Relaxed point defects in MgIrSn (Pnma)

Each is one defect in a periodic cell, named by the atoms that it adds and removes. Nearby atoms may have rearranged, and its site needn't be the most stable one. Unless it was free, the lattice is the bulk crystal's, which may come from another functional.

One Mg vacancy (Ir16Mg15Sn16), relaxed in r2SCAN:
47
Lattice="-8.7415 0 6.3349 -8.7415 0 -6.3349 0 -8.9527 -6.3349" pbc="T T T"
Ir -7.746 -7.834 -9.358
Sn -10.216 -7.834 -8.346
Mg -7.668 -5.582 -7.752
Sn -14.485 -7.834 -7.674
Sn -5.794 -7.834 -7.671
Ir -3.436 -7.834 -6.551
Ir -12.094 -7.834 -6.487
Ir -14.153 -5.601 -6.201
Ir -5.378 -5.589 -6.214
Sn -2.864 -5.735 -5.076
Sn -11.752 -5.595 -5.015
Mg -9.839 -7.834 -4.918
Mg -9.849 -3.361 -4.87
Mg -14.203 -7.834 -4.6
Mg -5.451 -7.834 -4.613
Mg -14.189 -3.365 -4.595
Mg -5.448 -3.349 -4.595
Sn -16.154 -5.619 -4.498
Sn -7.368 -5.59 -4.502
Sn -7.412 -1.096 -4.498
Ir -9.765 -5.605 -3.293
Ir -1.023 -5.543 -3.246
Ir -9.765 -1.171 -3.246
Ir -7.728 -7.834 -3.055
Ir -16.454 -3.358 -3.042
Ir -7.712 -3.356 -3.042
Sn -10.11 -7.834 -1.802
Mg -12.054 -5.596 -1.777
Sn -10.101 -3.383 -1.809
Sn -1.36 -3.332 -1.809
Mg -3.312 -1.118 -1.777
Mg -3.297 -5.553 -1.713
Mg -12.038 -1.162 -1.713
Mg -7.667 -5.602 -1.437
Mg -16.409 -1.113 -1.437
Mg -7.668 -1.132 -1.417
Sn -5.74 -3.365 -1.318
Sn -14.482 -3.35 -1.318
Ir -12.09 -3.408 -0.097
Ir -3.349 -3.307 -0.097
Ir -14.153 -1.113 0.134
Ir -5.378 -1.126 0.121
Sn -11.752 -1.119 1.32
Sn -2.864 -0.98 1.259
Mg -9.849 -3.354 1.465
Sn -7.368 -1.124 1.833
Ir -9.765 -1.11 3.042
